Relaxed structures: P41212 Ti5Si4(001) on Fm-3m MgO(100)

1 cell of Ti5Si4(001) on 5 of MgO(100), with [010] along [01-3]; the film is strained by −0.9% and −0.9% in the plane and +0.5% along its normal. The learned potential PET-MAD placed the film on the substrate, for up to three pairs of terminations. DFT then relaxed up to 6 Å on each side of the interface, with the rest of the substrate held and the rest of the film rigid, and the same atoms of each slab alone.

The strained slab of P41212 Ti5Si4(001) alone (16 Si and 20 Ti atoms), relaxed in r2SCAN+rVV10:
36
Lattice="2.9591 5.9181 0 -5.9181 2.9591 0 0 0 25.6" pbc="T T F"
Ti 1.175 4.476 7.054
Si -1.23 5.178 7.488
Ti -3.803 4.512 7.661
Si -0.317 0.583 7.788
Ti -2.277 7.265 8.395
Ti -0.802 2.89 8.505
Si -3.168 2.595 9.139
Si 1.547 3.335 9.258
Ti 0.673 5.871 9.468
Ti -2.234 4.914 9.983
Ti -5.091 3.985 10.424
Si -1.286 7.198 10.769
Si -0.085 3.654 10.934
Ti -2.18 2.532 11.496
Ti -3.617 6.955 11.578
Si 1.932 6.34 12.111
Si -3.35 4.57 12.279
Ti -0.707 5.457 12.663
Ti -4.633 2.428 13.058
Ti 0.318 2.375 13.45
Si -2.326 1.497 13.816
Si -2.968 6.205 13.998
Ti 1.859 5.349 14.535
Ti -2.594 3.826 14.584
Si -0.256 4.187 15.193
Si -5.007 3.595 15.322
Ti -1.102 6.85 15.65
Ti -1.216 1.882 16.094
Ti -4.236 5.812 16.61
Si -3.349 3.227 16.945
Si 0.854 5.44 16.879
Ti -1.243 4.298 17.605
Ti -5.73 2.883 17.671
Si -2.208 6.474 18.151
Ti 0.215 7.267 18.437
Si -0.3 2.199 18.53

The interface (45 Mg, 45 O, 16 Si and 20 Ti atoms), relaxed in r2SCAN+rVV10:
126
Lattice="2.9591 5.9181 0 -5.9181 2.9591 0 0 0 44.8" pbc="T T F"
O -1.482 1.479 7.122
Mg -2.962 2.959 7.138
Mg -0.003 2.959 7.138
O -4.441 4.438 7.122
O -1.482 4.438 7.122
O 1.477 4.438 7.122
Mg -2.962 5.918 7.138
Mg -0.003 5.918 7.138
Mg 2.956 5.918 7.138
O -1.482 7.397 7.122
Mg -1.482 1.479 9.226
O -2.962 2.958 9.245
O -0.003 2.959 9.245
Mg -4.441 4.439 9.226
Mg -1.482 4.439 9.226
Mg 1.477 4.439 9.226
O -2.962 5.918 9.245
O -0.003 5.918 9.245
O 2.956 5.918 9.245
Mg -1.482 7.397 9.226
O -1.481 1.479 11.338
Mg -2.961 2.959 11.32
Mg -0.002 2.959 11.32
O -4.44 4.438 11.338
O -1.481 4.438 11.338
O 1.478 4.438 11.338
Mg -2.961 5.918 11.32
Mg -0.002 5.918 11.32
Mg 2.957 5.918 11.32
O -1.481 7.397 11.338
O 0 0 13.42
Mg -1.48 1.48 13.42
O -2.959 2.959 13.42
O 0 2.959 13.42
Mg -4.439 4.439 13.42
Mg -1.48 4.439 13.42
Mg 1.48 4.439 13.42
O -2.959 5.918 13.42
O 0 5.918 13.42
Mg -1.48 7.398 13.42
Mg 0 0 15.513
O -1.48 1.48 15.513
Mg -2.959 2.959 15.513
Mg 0 2.959 15.513
O -4.439 4.439 15.513
O -1.48 4.439 15.513
O 1.48 4.439 15.513
Mg -2.959 5.918 15.513
Mg 0 5.918 15.513
O -1.48 7.398 15.513
O 0 0 17.605
Mg -1.48 1.48 17.605
O -2.959 2.959 17.605
O 0 2.959 17.605
Mg -4.439 4.439 17.605
Mg -1.48 4.439 17.605
Mg 1.48 4.439 17.605
O -2.959 5.918 17.605
O 0 5.918 17.605
Mg -1.48 7.398 17.605
O -1.481 1.483 19.71
Mg -2.956 2.957 19.703
Mg -0.006 2.962 19.704
O -4.442 4.438 19.69
O -1.482 4.436 19.709
O 1.481 4.436 19.707
Mg -2.959 5.917 19.701
Mg 0.001 5.915 19.709
Mg 2.952 5.917 19.701
O -1.483 7.397 19.706
Mg -4.446 4.439 21.738
Mg -1.481 1.478 21.823
O 0.011 2.938 21.829
O -5.897 2.978 21.811
O -2.978 2.984 21.823
Mg -1.485 4.441 21.823
Mg 1.47 4.434 21.811
O -2.991 5.894 21.814
O 0.001 5.912 21.79
Mg -1.473 7.394 21.791
O -1.476 7.397 23.806
O -1.454 1.464 23.886
O 1.48 4.427 23.866
O -1.522 4.452 23.892
Mg 2.905 5.862 23.913
Mg -2.918 5.958 23.932
Mg -2.921 2.902 23.959
Mg -0.056 3.025 23.979
Mg 0.003 5.916 23.951
O -4.477 4.454 24.329
Ti -4.629 4.353 26.299
Si -1.012 7.741 26.427
Si 0.357 3.789 26.877
Ti -1.89 2.892 27.205
Ti -3.258 7.373 27.36
Si -0.616 0.848 27.95
Si -2.893 4.99 28.041
Ti -0.333 5.867 28.315
Ti -4.239 2.85 28.863
Ti 0.753 2.71 29.331
Si -1.956 1.894 29.584
Si -2.549 6.605 29.741
Ti 2.247 5.742 30.325
Ti -2.22 4.221 30.397
Si 0.127 4.606 30.938
Si -4.599 3.948 31.138
Ti -0.748 7.225 31.472
Ti -0.826 2.277 31.895
Ti -3.839 6.202 32.287
Si 1.204 5.891 32.665
Si -2.968 3.57 32.834
Ti -5.346 3.206 33.437
Ti -0.866 4.66 33.353
Si -2.016 6.785 34.003
Si 0.332 2.654 34.166
Ti -2.319 1.731 34.518
Ti 1.599 4.768 34.953
Ti -3.345 4.845 35.421
Si -0.767 5.664 35.674
Si -0.07 0.991 35.798
Ti -1.854 7.792 36.43
Ti -0.328 3.391 36.523
Si -2.666 2.9 37.101
Ti 0.975 6.289 37.294
Si -3.925 6.77 37.415
Ti -1.904 5.279 37.875

The strained slab of P41212 Ti5Si4(001) alone (16 Si and 20 Ti atoms), relaxed in r2SCAN+rVV10:
36
Lattice="2.9591 5.9181 0 -5.9181 2.9591 0 0 0 25.6" pbc="T T F"
Si -0.987 7.838 6.983
Ti -4.737 4.385 7.131
Si 0.362 3.843 7.419
Ti -1.863 2.924 7.889
Ti -3.227 7.356 7.953
Si -0.701 0.807 8.626
Si -2.902 4.998 8.719
Ti -0.357 5.886 8.941
Ti -4.271 2.864 9.48
Ti 0.72 2.715 9.958
Si -1.988 1.902 10.251
Si -2.571 6.619 10.39
Ti 2.223 5.745 10.996
Ti -2.239 4.23 11.056
Si 0.104 4.607 11.588
Si -4.62 3.952 11.781
Ti -0.776 7.234 12.129
Ti -0.85 2.282 12.548
Ti -3.863 6.207 12.94
Si 1.18 5.896 13.318
Si -2.993 3.575 13.487
Ti -0.89 4.665 14.006
Ti -5.371 3.211 14.089
Si -2.04 6.79 14.655
Si 0.308 2.658 14.819
Ti -2.343 1.736 15.171
Ti 1.575 4.773 15.606
Ti -3.37 4.85 16.074
Si -0.791 5.668 16.327
Si -0.094 0.996 16.451
Ti -1.878 7.797 17.083
Ti -0.353 3.396 17.176
Si -2.69 2.905 17.754
Ti 0.95 6.294 17.947
Si -3.949 6.775 18.068
Ti -1.929 5.284 18.527

The interface (45 Mg, 45 O, 16 Si and 20 Ti atoms), relaxed in r2SCAN+rVV10:
126
Lattice="2.9591 5.9181 0 -5.9181 2.9591 0 0 0 43.2" pbc="T T F"
O -1.482 1.479 6.545
O -4.441 4.438 6.545
O -1.482 4.438 6.545
O 1.477 4.438 6.545
O -1.482 7.397 6.545
Mg -2.962 2.959 6.561
Mg -0.003 2.959 6.561
Mg -2.962 5.918 6.561
Mg -0.003 5.918 6.561
Mg 2.956 5.918 6.561
Mg -1.482 1.479 8.649
Mg -4.441 4.439 8.649
Mg -1.482 4.439 8.649
Mg 1.477 4.439 8.649
Mg -1.482 7.397 8.649
O -2.962 2.958 8.668
O -0.003 2.959 8.668
O -2.962 5.918 8.668
O -0.003 5.918 8.668
O 2.956 5.918 8.668
Mg -2.961 2.959 10.744
Mg -0.002 2.959 10.744
Mg -2.961 5.918 10.744
Mg -0.002 5.918 10.744
Mg 2.957 5.918 10.744
O -1.481 1.479 10.761
O -4.44 4.438 10.761
O -1.481 4.438 10.761
O 1.478 4.438 10.761
O -1.481 7.397 10.761
O 0 0 12.844
Mg -1.48 1.48 12.844
O -2.959 2.959 12.844
O 0 2.959 12.844
Mg -4.439 4.439 12.844
Mg -1.48 4.439 12.844
Mg 1.48 4.439 12.844
O -2.959 5.918 12.844
O 0 5.918 12.844
Mg -1.48 7.398 12.844
Mg 0 0 14.936
O -1.48 1.48 14.936
Mg -2.959 2.959 14.936
Mg 0 2.959 14.936
O -4.439 4.439 14.936
O -1.48 4.439 14.936
O 1.48 4.439 14.936
Mg -2.959 5.918 14.936
Mg 0 5.918 14.936
O -1.48 7.398 14.936
O 0 0 17.028
Mg -1.48 1.48 17.028
O -2.959 2.959 17.028
O 0 2.959 17.028
Mg -4.439 4.439 17.028
Mg -1.48 4.439 17.028
Mg 1.48 4.439 17.028
O -2.959 5.918 17.028
O 0 5.918 17.028
Mg -1.48 7.398 17.028
Mg -0.001 0.007 19.12
O -1.479 1.48 19.127
Mg -2.96 2.957 19.118
Mg 0 2.953 19.121
O -4.441 4.437 19.126
O -1.477 4.436 19.125
O 1.477 4.441 19.126
Mg -2.962 5.919 19.115
Mg -0.001 5.919 19.117
O -1.485 7.4 19.124
Mg -1.491 1.476 21.224
O 0.002 2.933 21.25
O -2.962 2.952 21.221
Mg -4.425 4.434 21.22
Mg -1.5 4.423 21.197
Mg 1.474 4.444 21.199
O -2.985 5.926 21.197
O 0.016 5.916 21.208
Mg -1.472 7.417 21.195
O -0.002 0.028 21.256
O -1.524 4.434 23.203
O -1.48 7.398 23.212
Mg -0.117 2.962 23.33
O 1.502 4.439 23.304
Mg -2.888 5.932 23.26
Mg -0.096 5.943 23.287
Mg -5.824 2.926 23.381
O -1.476 1.431 23.477
Mg -2.961 2.942 23.52
O -4.389 4.501 23.481
Si 1.046 4.464 25.15
Ti -1.334 1.049 25.626
Ti -4.454 4.789 25.563
Ti -1.025 5.77 26.35
Si -2.229 8.501 26.36
Si -0.434 3.257 26.616
Ti -2.807 2.836 27.191
Ti 1.732 4.326 27.443
Si -3.043 5.199 27.863
Si 0.63 6.493 28.03
Ti 0.228 1.44 28.373
Ti -1.762 7.373 28.741
Ti -0.781 4.522 29.206
Si -3.461 3.591 29.558
Si 1.864 5.404 29.769
Ti -3.696 6 30.266
Ti -2.255 1.592 30.355
Si -0.156 2.701 30.913
Si -1.358 6.279 31.076
Ti -5.195 3.026 31.453
Ti -2.299 3.99 31.838
Ti 0.601 4.949 32.243
Si -4.431 5.289 32.608
Si -3.226 1.653 32.762
Ti -0.888 2.051 33.346
Ti -2.405 6.444 33.404
Si 2.399 5.582 34.001
Si -1.155 4.387 34.132
Ti -3.84 3.527 34.366
Ti 1.121 3.475 34.925
Ti 0.17 6.386 35.209
Si -0.087 1.281 35.74
Si -2.55 5.377 35.82
Ti -1.243 3.326 36.425
Ti -2.817 7.752 36.353
Si -3.468 2.453 36.734

The strained slab of P41212 Ti5Si4(001) alone (16 Si and 20 Ti atoms), relaxed in r2SCAN+rVV10:
36
Lattice="2.9591 5.9181 0 -5.9181 2.9591 0 0 0 25.6" pbc="T T F"
Si 0.711 4.35 6.907
Ti -4.37 4.926 7.618
Ti -1.306 0.893 7.662
Si -5.122 2.577 8.293
Ti -1.095 5.798 8.368
Si -0.47 3.222 8.609
Ti -2.809 2.839 9.204
Ti 1.712 4.37 9.302
Si -3.081 5.231 9.848
Si 0.619 6.493 10
Ti 0.231 1.429 10.355
Ti -1.763 7.372 10.724
Ti -0.796 4.504 11.152
Si -3.468 3.59 11.541
Si 1.855 5.38 11.707
Ti -2.262 1.575 12.322
Ti -3.705 5.991 12.254
Si -0.167 2.686 12.883
Si -1.368 6.263 13.046
Ti -5.205 3.011 13.423
Ti -2.31 3.975 13.808
Ti 0.591 4.934 14.213
Si -4.442 5.274 14.578
Si -3.236 1.638 14.732
Ti -0.899 2.036 15.316
Ti -2.415 6.429 15.374
Si 2.388 5.567 15.972
Si -1.166 4.372 16.102
Ti -3.85 3.512 16.336
Ti 1.11 3.46 16.895
Ti 0.159 6.371 17.179
Si -0.098 1.266 17.71
Si -2.561 5.361 17.79
Ti -2.827 7.737 18.323
Ti -1.253 3.311 18.395
Si -3.479 2.438 18.704
